Relaxed structures from a DFT study of interstitial Co at the Frank partial of interstitial type in Si (Fd-3m)

They can include metastable forms and reference structures, such as a clean host or a free molecule. Learned potentials proposed many of the starting structures, and made any amorphous part.

The defect in the dipole's cell (CoSi624, charge +1), relaxed in r2SCAN:
625
Lattice="20.0514 -20.3168 -0.0005 20.2121 20.3168 -0.0013 0 0 15.3992" pbc="T T T"
Si 25.358 -12.396 0.018
Si 18.653 -9.754 0.019
Si 14.121 -9.155 0.008
Si 20.903 -9.007 0.036
Si 14.137 -6.764 0.044
Si 25.567 6.789 0.033
Si 18.8 9.016 0.034
Si 25.583 9.183 -0.001
Si 21.047 9.768 0.014
Si 14.338 12.388 0.02
Si 25.373 -10.052 0.052
Si 27.66 -9.532 0.092
Si 27.642 -7.149 0.103
Si 20.929 -6.656 0.071
Si 29.905 -6.583 0.109
Si 23.21 -5.97 0.086
Si 16.373 -5.895 0.065
Si 29.985 -4.177 0.125
Si 23.258 -3.593 0.117
Si 16.387 -3.516 0.112
Si 25.553 -2.892 0.132
Si 11.8 -2.81 0.12
Si 18.667 -2.738 0.118
Co 29.649 -1.482 0.136
Si 21.045 2.749 0.114
Si 27.955 2.837 0.096
Si 23.325 3.53 0.101
Si 16.454 3.6 0.131
Si 23.334 5.911 0.056
Si 16.497 5.975 0.092
Si 9.776 6.556 0.126
Si 18.776 6.665 0.07
Si 12.041 7.134 0.111
Si 12.039 9.515 0.092
Si 14.323 10.045 0.054
Si 25.587 -0.476 0.21
Si 18.718 -0.366 0.179
Si 20.996 0.377 0.172
Si 14.166 2.891 0.161
Si 9.756 4.159 0.174
Si 14.175 0.471 0.274
Si 11.912 -0.296 0.426
Si 27.891 0.308 0.358
Si 8.286 -1.337 1.476
Si 5.998 -1.135 1.604
Si 31.504 1.504 1.635
Si 33.654 -1.122 1.705
Si 5.942 1.126 1.662
Si 33.753 1.146 1.676
Si 3.831 1.955 1.749
Si 37.791 1.982 1.75
Si 22.063 18.349 1.74
Si 19.727 -19.147 1.763
Si 6.383 -4.763 1.844
Si 8.501 -3.631 1.842
Si 35.781 -1.95 1.756
Si 22.126 16.007 1.839
Si 19.911 19.157 1.762
Si 24.114 -16.063 1.876
Si 17.558 -15.992 1.851
Si 19.754 -15.202 1.864
Si 26.441 -13.255 1.943
Si 13.1 -13.162 1.882
Si 19.755 -12.87 1.903
Si 15.281 -12.207 1.898
Si 21.991 -12.143 1.921
Si 15.283 -9.855 1.931
Si 10.811 -9.564 1.897
Si 17.511 -9.007 1.948
Si 10.856 -7.186 1.891
Si 33.357 -4.759 1.923
Si 35.641 -4.256 1.878
Si 31.222 3.777 1.882
Si 6.359 4.737 1.9
Si 33.344 4.839 1.863
Si 28.841 7.227 1.893
Si 22.197 9.03 1.941
Si 28.888 9.605 1.893
Si 24.424 9.889 1.921
Si 17.705 12.148 1.92
Si 24.431 12.247 1.887
Si 19.938 12.88 1.898
Si 13.254 13.235 1.949
Si 26.612 13.228 1.868
Si 19.935 15.212 1.859
Si 28.741 -10.447 2.022
Si 22.015 -9.807 1.958
Si 24.291 -9.18 1.978
Si 30.999 -7.502 2.023
Si 24.314 -6.815 2.01
Si 17.527 -6.648 1.985
Si 26.596 -6.197 2.03
Si 12.98 -6.026 1.972
Si 19.79 -5.877 2
Si 26.652 -3.785 2.045
Si 12.969 -3.591 2.034
Si 19.825 -3.514 2.036
Si 22.117 -2.787 2.046
Si 15.232 -2.735 2.045
Si 24.493 2.748 2.024
Si 19.89 3.527 2.035
Si 26.755 3.604 2.009
Si 19.92 5.891 1.997
Si 26.73 6.047 1.957
Si 13.108 6.201 2.04
Si 22.182 6.667 1.977
Si 15.389 6.819 2.014
Si 8.694 7.49 2.036
Si 15.411 9.182 1.981
Si 17.686 9.813 1.957
Si 10.956 10.434 2.018
Si 28.94 -3.145 2.054
Si 22.162 -0.412 2.087
Si 24.445 0.35 2.121
Si 17.577 0.42 2.112
Si 17.601 2.796 2.057
Si 10.789 3.152 2.133
Si 13.07 3.794 2.076
Si 15.308 -0.341 2.17
Si 28.963 -0.714 2.33
Si 10.869 0.715 2.427
Si 8.813 -0.069 3.34
Si 30.906 0.131 3.405
Si 5.016 -1.924 3.551
Si 7.137 1.595 3.584
Si 34.693 1.952 3.62
Si 20.741 -18.343 3.695
Si 32.544 -1.566 3.671
Si 2.858 -1.159 3.656
Si 36.805 -1.145 3.679
Si 2.828 1.154 3.673
Si 36.833 1.169 3.688
Si 18.897 18.351 3.69
Si 20.827 -16.001 3.786
Si 23.045 -15.264 3.804
Si 16.477 -15.218 3.785
Si 16.439 -12.896 3.82
Si 23.078 -12.95 3.844
Si 18.651 -12.093 3.834
Si 11.958 -10.216 3.825
Si 9.707 -6.534 3.806
Si 5.177 -4.213 3.759
Si 9.725 -4.144 3.791
Si 32.267 -3.863 3.824
Si 7.44 3.878 3.822
Si 29.964 4.206 3.814
Si 34.524 4.244 3.779
Si 29.986 6.59 3.816
Si 32.127 7.739 3.809
Si 25.583 9.181 3.847
Si 27.74 10.258 3.819
Si 21.05 12.109 3.826
Si 27.783 12.622 3.798
Si 23.261 12.921 3.808
Si 16.615 12.952 3.843
Si 23.223 15.242 3.77
Si 16.651 15.266 3.809
Si 18.863 16.008 3.783
Si 25.358 -12.393 3.868
Si 25.375 -10.049 3.901
Si 18.655 -9.753 3.87
Si 27.66 -9.521 3.941
Si 14.121 -9.155 3.859
Si 20.904 -9.007 3.887
Si 14.138 -6.764 3.894
Si 20.928 -6.656 3.921
Si 23.208 -5.97 3.937
Si 16.374 -5.894 3.914
Si 27.918 2.818 3.941
Si 23.329 3.528 3.944
Si 23.336 5.909 3.903
Si 16.497 5.975 3.942
Si 18.776 6.665 3.919
Si 25.569 6.786 3.879
Si 18.8 9.016 3.884
Si 12.039 9.517 3.942
Si 21.047 9.768 3.863
Si 14.324 10.043 3.906
Si 14.339 12.385 3.874
Si 27.659 -7.137 3.951
Si 29.922 -6.551 3.954
Si 29.96 -4.149 3.973
Si 23.26 -3.595 3.967
Si 16.389 -3.515 3.961
Si 25.55 -2.888 3.982
Si 11.8 -2.811 3.97
Si 18.67 -2.737 3.965
Si 18.728 -0.366 4.022
Si 21.012 0.376 4.01
Si 21.049 2.748 3.959
Si 14.166 2.891 4.01
Si 16.454 3.599 3.979
Si 9.754 4.159 4.024
Si 9.776 6.555 3.976
Si 12.04 7.135 3.961
Si 25.554 -0.469 4.078
Si 14.175 0.47 4.122
Si 27.83 0.274 4.178
Si 11.912 -0.297 4.274
Si 8.278 -1.338 5.327
Si 31.41 1.387 5.38
Si 5.987 -1.135 5.458
Si 5.933 1.126 5.515
Si 33.691 1.161 5.511
Si 19.747 -19.148 5.628
Si 35.846 -1.948 5.625
Si 33.747 -1.1 5.591
Si 3.82 1.953 5.605
Si 37.819 1.983 5.625
Si 22.064 18.348 5.592
Si 19.913 19.157 5.616
Si 24.112 -16.065 5.726
Si 17.564 -15.991 5.705
Si 19.758 -15.202 5.718
Si 13.088 -13.191 5.728
Si 15.271 -12.221 5.748
Si 10.81 -9.563 5.748
Si 10.857 -7.185 5.741
Si 6.381 -4.762 5.694
Si 33.337 -4.737 5.749
Si 35.629 -4.249 5.727
Si 8.5 -3.631 5.692
Si 31.199 3.683 5.706
Si 6.357 4.737 5.75
Si 33.318 4.802 5.708
Si 28.836 7.232 5.746
Si 28.886 9.609 5.746
Si 24.429 12.248 5.737
Si 19.939 12.881 5.749
Si 26.61 13.229 5.718
Si 19.937 15.212 5.712
Si 22.129 16.007 5.691
Si 26.44 -13.255 5.792
Si 19.757 -12.87 5.755
Si 21.991 -12.144 5.772
Si 15.278 -9.865 5.78
Si 22.013 -9.809 5.808
Si 24.289 -9.183 5.828
Si 17.507 -9.013 5.798
Si 17.524 -6.652 5.835
Si 12.98 -6.026 5.822
Si 19.787 -5.88 5.849
Si 19.92 5.89 5.846
Si 26.725 6.047 5.807
Si 22.182 6.667 5.825
Si 22.197 9.029 5.79
Si 15.413 9.18 5.831
Si 17.686 9.813 5.807
Si 24.423 9.89 5.769
Si 17.706 12.149 5.77
Si 13.252 13.253 5.793
Si 28.74 -10.445 5.869
Si 31 -7.495 5.868
Si 24.312 -6.82 5.858
Si 26.592 -6.204 5.878
Si 26.634 -3.796 5.902
Si 12.97 -3.591 5.884
Si 19.823 -3.517 5.885
Si 28.913 -3.155 5.94
Si 22.113 -2.788 5.894
Si 15.232 -2.735 5.893
Si 22.144 -0.412 5.944
Si 24.48 2.748 5.877
Si 17.601 2.795 5.904
Si 19.89 3.526 5.881
Si 26.739 3.605 5.856
Si 13.07 3.794 5.926
Si 13.109 6.2 5.888
Si 15.39 6.818 5.864
Si 8.693 7.492 5.885
Si 10.955 10.44 5.866
Si 15.31 -0.341 6.016
Si 17.58 0.42 5.955
Si 24.414 0.351 5.978
Si 10.79 3.151 5.982
Si 28.838 -0.716 6.216
Si 10.871 0.714 6.275
Si 8.816 -0.068 7.186
Si 30.854 0.08 7.21
Si 5.005 -1.924 7.407
Si 7.142 1.595 7.43
Si 32.524 -1.582 7.49
Si 2.843 -1.16 7.518
Si 2.824 1.153 7.537
Si 36.799 1.172 7.534
Si 34.649 1.95 7.46
Si 20.736 -18.347 7.568
Si 20.826 -16.004 7.639
Si 16.469 -15.223 7.635
Si 5.178 -4.212 7.61
Si 9.726 -4.143 7.64
Si 36.833 -1.141 7.553
Si 29.965 4.182 7.644
Si 34.512 4.242 7.627
Si 27.782 12.624 7.648
Si 23.224 15.243 7.621
Si 18.86 16.01 7.632
Si 18.917 18.353 7.557
Si 23.044 -15.266 7.655
Si 23.076 -12.952 7.694
Si 16.434 -12.901 7.669
Si 25.356 -12.397 7.718
Si 18.646 -12.096 7.683
Si 11.958 -10.223 7.673
Si 18.652 -9.756 7.72
Si 14.119 -9.159 7.708
Si 20.9 -9.01 7.736
Si 14.136 -6.767 7.743
Si 9.707 -6.533 7.655
Si 32.25 -3.877 7.667
Si 7.441 3.879 7.67
Si 29.989 6.572 7.656
Si 25.563 6.789 7.727
Si 32.125 7.729 7.655
Si 18.801 9.016 7.734
Si 25.581 9.183 7.696
Si 21.048 9.768 7.713
Si 27.737 10.261 7.669
Si 21.049 12.109 7.677
Si 14.338 12.391 7.716
Si 23.261 12.92 7.659
Si 16.615 12.953 7.692
Si 16.647 15.267 7.653
Si 25.373 -10.054 7.751
Si 27.657 -9.527 7.79
Si 27.654 -7.146 7.799
Si 20.925 -6.659 7.771
Si 29.918 -6.568 7.808
Si 23.204 -5.973 7.785
Si 16.372 -5.897 7.764
Si 29.939 -4.173 7.836
Si 23.25 -3.597 7.818
Si 16.387 -3.517 7.811
Si 25.537 -2.89 7.835
Si 11.801 -2.81 7.819
Si 18.667 -2.739 7.815
Si 21.04 2.748 7.81
Si 27.901 2.831 7.795
Si 23.317 3.531 7.794
Si 16.456 3.598 7.829
Si 23.331 5.912 7.753
Si 16.499 5.973 7.791
Si 9.776 6.556 7.824
Si 18.777 6.665 7.769
Si 12.041 7.136 7.808
Si 12.039 9.517 7.787
Si 14.323 10.048 7.752
Si 25.524 -0.467 7.935
Si 18.715 -0.367 7.873
Si 20.991 0.376 7.86
Si 14.168 2.891 7.859
Si 9.755 4.159 7.873
Si 14.178 0.471 7.971
Si 11.914 -0.296 8.123
Si 27.78 0.309 8.058
Si 8.285 -1.338 9.173
Si 31.363 1.357 9.205
Si 5.996 -1.135 9.303
Si 33.715 -1.107 9.424
Si 5.946 1.126 9.364
Si 33.649 1.153 9.355
Si 19.706 -19.149 9.49
Si 6.382 -4.762 9.544
Si 8.501 -3.631 9.542
Si 35.821 -1.947 9.476
Si 3.836 1.954 9.454
Si 37.763 1.975 9.489
Si 31.187 3.66 9.545
Si 22.127 16.008 9.541
Si 22.048 18.35 9.46
Si 19.892 19.156 9.497
Si 24.114 -16.063 9.576
Si 17.554 -15.998 9.556
Si 19.751 -15.206 9.567
Si 26.441 -13.256 9.642
Si 13.082 -13.2 9.578
Si 19.751 -12.875 9.605
Si 15.265 -12.227 9.596
Si 21.986 -12.148 9.622
Si 15.275 -9.869 9.63
Si 10.809 -9.565 9.594
Si 17.504 -9.016 9.647
Si 10.856 -7.187 9.589
Si 33.337 -4.744 9.587
Si 35.627 -4.25 9.573
Si 6.359 4.736 9.6
Si 33.306 4.79 9.557
Si 28.837 7.225 9.586
Si 22.197 9.029 9.641
Si 28.886 9.604 9.591
Si 24.424 9.888 9.62
Si 17.704 12.15 9.621
Si 24.43 12.246 9.587
Si 19.937 12.882 9.6
Si 13.252 13.247 9.64
Si 26.611 13.229 9.568
Si 19.936 15.214 9.56
Si 28.74 -10.448 9.718
Si 22.009 -9.813 9.658
Si 24.285 -9.188 9.677
Si 31.002 -7.509 9.716
Si 24.306 -6.826 9.707
Si 17.521 -6.655 9.685
Si 26.587 -6.213 9.727
Si 12.98 -6.027 9.671
Si 19.783 -5.883 9.699
Si 12.969 -3.592 9.734
Si 19.817 -3.52 9.736
Si 22.106 -2.791 9.746
Si 15.232 -2.736 9.744
Si 24.466 2.75 9.727
Si 19.89 3.527 9.735
Si 26.721 3.618 9.701
Si 19.92 5.89 9.697
Si 26.719 6.056 9.657
Si 13.109 6.202 9.737
Si 22.181 6.667 9.677
Si 15.39 6.819 9.712
Si 8.693 7.49 9.734
Si 15.412 9.181 9.677
Si 17.686 9.814 9.657
Si 10.956 10.431 9.715
Si 26.623 -3.808 9.751
Si 28.902 -3.172 9.796
Si 22.117 -0.414 9.794
Si 17.577 0.42 9.81
Si 24.376 0.352 9.821
Si 17.601 2.795 9.757
Si 10.791 3.152 9.832
Si 13.071 3.795 9.775
Si 15.309 -0.341 9.869
Si 28.801 -0.728 10.048
Si 10.874 0.714 10.124
Si 8.819 -0.07 11.035
Si 30.807 0.055 11.053
Si 5.02 -1.925 11.252
Si 32.494 -1.59 11.336
Si 7.147 1.595 11.282
Si 34.553 1.923 11.347
Si 20.746 -18.344 11.401
Si 2.864 -1.16 11.363
Si 36.747 -1.149 11.438
Si 2.833 1.153 11.376
Si 36.729 1.166 11.405
Si 18.854 18.356 11.428
Si 20.827 -16.002 11.487
Si 23.045 -15.265 11.504
Si 16.46 -15.232 11.483
Si 23.076 -12.952 11.543
Si 16.426 -12.908 11.518
Si 18.64 -12.101 11.532
Si 11.956 -10.22 11.521
Si 9.707 -6.534 11.504
Si 5.178 -4.214 11.46
Si 9.726 -4.144 11.489
Si 32.261 -3.89 11.508
Si 7.443 3.879 11.521
Si 29.962 4.186 11.483
Si 34.501 4.225 11.475
Si 29.987 6.578 11.502
Si 32.123 7.733 11.502
Si 25.582 9.182 11.549
Si 27.739 10.257 11.517
Si 21.05 12.109 11.526
Si 27.784 12.622 11.497
Si 23.262 12.919 11.508
Si 16.612 12.954 11.544
Si 23.223 15.241 11.47
Si 16.65 15.269 11.497
Si 18.859 16.01 11.481
Si 25.356 -12.398 11.567
Si 25.372 -10.055 11.6
Si 18.648 -9.76 11.569
Si 27.657 -9.531 11.639
Si 14.119 -9.158 11.557
Si 20.897 -9.014 11.586
Si 27.654 -7.151 11.647
Si 14.136 -6.767 11.593
Si 20.921 -6.663 11.62
Si 23.2 -5.979 11.634
Si 16.372 -5.896 11.614
Si 27.884 2.852 11.638
Si 23.333 5.912 11.607
Si 16.497 5.975 11.641
Si 18.776 6.665 11.619
Si 25.566 6.788 11.584
Si 18.8 9.016 11.583
Si 12.039 9.515 11.639
Si 21.047 9.768 11.563
Si 14.324 10.043 11.6
Si 14.336 12.385 11.564
Si 29.92 -6.582 11.652
Si 29.955 -4.192 11.677
Si 23.244 -3.604 11.669
Si 16.386 -3.517 11.662
Si 25.533 -2.906 11.688
Si 11.801 -2.81 11.669
Si 18.666 -2.738 11.667
Si 18.716 -0.367 11.729
Si 20.993 0.377 11.721
Si 21.043 2.749 11.665
Si 14.167 2.891 11.709
Si 23.323 3.531 11.652
Si 16.455 3.6 11.68
Si 9.756 4.159 11.723
Si 9.777 6.555 11.674
Si 12.041 7.134 11.66
Si 25.467 -0.487 11.773
Si 27.698 0.324 11.83
Si 14.177 0.471 11.822
Si 11.914 -0.296 11.974
Si 8.289 -1.338 13.024
Si 31.196 1.349 13.077
Si 6 -1.136 13.154
Si 5.945 1.126 13.212
Si 19.728 -19.15 13.317
Si 33.526 1.132 13.257
Si 3.834 1.955 13.3
Si 37.792 1.98 13.306
Si 22.064 18.347 13.294
Si 19.914 19.156 13.322
Si 24.115 -16.063 13.425
Si 17.558 -15.995 13.401
Si 19.753 -15.203 13.415
Si 13.078 -13.192 13.426
Si 15.265 -12.224 13.446
Si 10.81 -9.564 13.445
Si 10.856 -7.186 13.439
Si 6.383 -4.764 13.393
Si 33.36 -4.763 13.42
Si 35.637 -4.252 13.421
Si 8.501 -3.632 13.392
Si 35.69 -1.936 13.365
Si 33.528 -1.134 13.361
Si 31.182 3.677 13.391
Si 6.36 4.736 13.449
Si 33.308 4.799 13.399
Si 28.843 7.226 13.439
Si 28.888 9.604 13.441
Si 24.43 12.247 13.437
Si 19.938 12.88 13.448
Si 26.612 13.228 13.417
Si 19.934 15.212 13.409
Si 22.126 16.006 13.39
Si 26.441 -13.255 13.491
Si 19.753 -12.871 13.453
Si 21.989 -12.145 13.471
Si 15.275 -9.867 13.479
Si 22.011 -9.81 13.508
Si 24.288 -9.187 13.527
Si 17.505 -9.015 13.497
Si 17.522 -6.653 13.535
Si 12.98 -6.026 13.521
Si 19.785 -5.881 13.549
Si 19.919 5.891 13.548
Si 26.727 6.052 13.512
Si 22.181 6.668 13.528
Si 22.197 9.03 13.491
Si 15.411 9.182 13.529
Si 17.686 9.812 13.506
Si 24.423 9.89 13.471
Si 17.706 12.147 13.468
Si 13.249 13.232 13.49
Si 28.739 -10.449 13.568
Si 30.996 -7.507 13.571
Si 24.307 -6.822 13.556
Si 26.591 -6.216 13.574
Si 26.639 -3.807 13.606
Si 12.969 -3.591 13.584
Si 19.819 -3.518 13.587
Si 28.941 -3.187 13.626
Si 22.109 -2.789 13.598
Si 15.231 -2.735 13.594
Si 24.483 2.749 13.583
Si 17.6 2.796 13.607
Si 19.889 3.527 13.586
Si 26.746 3.61 13.574
Si 13.071 3.794 13.626
Si 13.109 6.201 13.588
Si 15.389 6.819 13.563
Si 8.694 7.489 13.584
Si 10.955 10.43 13.568
Si 28.669 -0.777 13.731
Si 22.133 -0.413 13.654
Si 15.307 -0.341 13.72
Si 17.576 0.42 13.662
Si 24.403 0.352 13.695
Si 10.791 3.152 13.682
Si 10.873 0.715 13.975
Si 8.819 -0.069 14.887
Si 5.019 -1.925 15.1
Si 30.788 0.324 15.124
Si 7.145 1.595 15.132
Si 34.62 1.954 15.134
Si 20.744 -18.343 15.244
Si 2.861 -1.16 15.207
Si 36.794 -1.147 15.238
Si 2.831 1.153 15.223
Si 36.778 1.17 15.212
Si 18.888 18.352 15.244
Si 20.828 -16.001 15.335
Si 16.467 -15.222 15.33
Si 5.178 -4.214 15.309
Si 9.726 -4.144 15.34
Si 32.254 -1.634 15.296
Si 34.506 4.247 15.319
Si 27.784 12.621 15.347
Si 23.223 15.241 15.32
Si 18.858 16.008 15.33
Si 23.046 -15.264 15.353
Si 16.432 -12.899 15.366
Si 23.077 -12.95 15.393
Si 18.646 -12.095 15.381
Si 11.958 -10.215 15.372
Si 9.707 -6.534 15.355
Si 32.302 -3.969 15.368
Si 7.442 3.88 15.371
Si 29.995 4.202 15.353
Si 29.996 6.588 15.358
Si 32.131 7.74 15.356
Si 27.74 10.257 15.367
Si 21.05 12.109 15.376
Si 16.615 12.95 15.391
Si 23.262 12.92 15.358
Si 16.647 15.263 15.351
